Relaxed surfaces of PdAs2 (Pa-3)

Miller indices refer to the conventional cell with roughly a = 6.0 Å. A slab's termination, or an adsorbate's site, needn't be the most stable one. Unless it was free, the lattice is the bulk crystal's, which may come from another functional.

A (100) slab with O added as an adsorbate (16 As, 1 O and 8 Pd atoms), relaxed in RPBE with the first 16 atoms held:
25
Lattice="6.1216 0 0 0 6.1216 0 0 0 24.8856" pbc="T T F"
As 2.246 2.051 6.053
As 0.814 5.111 6.053
Pd 0.015 2.903 6.804
Pd 3.046 5.964 6.804
As 5.429 0.558 7.234
As 3.753 3.619 7.234
As 2.316 0.943 8.956
As 0.745 4.003 8.956
Pd 6.091 0.183 9.676
Pd 3.092 3.243 9.676
As 5.43 2.545 10.342
As 3.753 5.606 10.342
As 2.369 2.545 12.043
As 0.692 5.606 12.043
Pd 3.03 0.183 12.71
Pd 0.031 3.243 12.71
As 5.36 0.937 13.407
As 3.802 4.015 13.42
As 2.182 0.957 15.033
As 0.678 3.806 15.132
Pd 6.035 0.06 15.615
Pd 3.114 3.178 15.643
As 5.356 2.282 16.423
O 2.785 0.169 16.579
As 4.155 5.108 16.829

A (100) slab with O added as an adsorbate (16 As, 1 O and 8 Pd atoms), relaxed in RPBE with the first 16 atoms held:
25
Lattice="6.1216 0 0 0 6.1216 0 0 0 24.8856" pbc="T T F"
As 2.246 2.051 6.053
As 0.814 5.111 6.053
Pd 0.015 2.903 6.804
Pd 3.046 5.964 6.804
As 5.429 0.558 7.234
As 3.753 3.619 7.234
As 2.316 0.943 8.956
As 0.745 4.003 8.956
Pd 6.091 0.183 9.676
Pd 3.092 3.243 9.676
As 5.43 2.545 10.342
As 3.753 5.606 10.342
As 2.369 2.545 12.043
As 0.692 5.606 12.043
Pd 3.03 0.183 12.71
Pd 0.031 3.243 12.71
As 5.39 0.935 13.42
As 3.795 3.989 13.388
As 2.335 0.769 15.101
As 0.703 3.773 15.123
Pd 3.104 3.097 15.599
Pd 0.007 0.042 15.653
As 5.341 2.265 16.402
As 3.864 5.366 16.412
O 3.465 5.283 18.026

A (100) slab (16 As and 8 Pd atoms), relaxed in RPBE with the first 16 atoms held:
24
Lattice="6.1216 0 0 0 6.1216 0 0 0 24.8856" pbc="T T F"
As 2.246 2.051 6.053
As 0.814 5.111 6.053
Pd 0.015 2.903 6.804
Pd 3.046 5.964 6.804
As 5.429 0.558 7.234
As 3.753 3.619 7.234
As 2.316 0.943 8.956
As 0.745 4.003 8.956
Pd 6.091 0.183 9.676
Pd 3.092 3.243 9.676
As 5.43 2.545 10.342
As 3.753 5.606 10.342
As 2.369 2.545 12.043
As 0.692 5.606 12.043
Pd 3.03 0.183 12.71
Pd 0.031 3.243 12.71
As 5.381 0.941 13.43
As 3.802 4.002 13.429
As 2.375 0.564 15.152
As 0.686 3.625 15.153
Pd 3.075 2.913 15.583
Pd 6.107 5.975 15.585
As 5.308 2.062 16.349
As 3.874 5.122 16.347

A (100) slab with OH added as an adsorbate (16 As, 1 H, 1 O and 8 Pd atoms), relaxed in RPBE with the first 16 atoms held:
26
Lattice="6.1216 0 0 0 6.1216 0 0 0 24.8856" pbc="T T F"
As 2.246 2.051 6.053
As 0.814 5.111 6.053
Pd 0.015 2.903 6.804
Pd 3.046 5.964 6.804
As 5.429 0.558 7.234
As 3.753 3.619 7.234
As 2.316 0.943 8.956
As 0.745 4.003 8.956
Pd 6.091 0.183 9.676
Pd 3.092 3.243 9.676
As 5.43 2.545 10.342
As 3.753 5.606 10.342
As 2.369 2.545 12.043
As 0.692 5.606 12.043
Pd 3.03 0.183 12.71
Pd 0.031 3.243 12.71
As 5.385 0.945 13.398
As 3.802 3.975 13.383
As 2.295 0.802 15.099
As 0.654 3.813 15.167
Pd 6.082 0.071 15.659
Pd 3.045 3.095 15.658
As 3.822 5.353 16.304
As 5.298 2.293 16.438
O 3.484 5.522 18.099
H 4.022 0.136 18.447
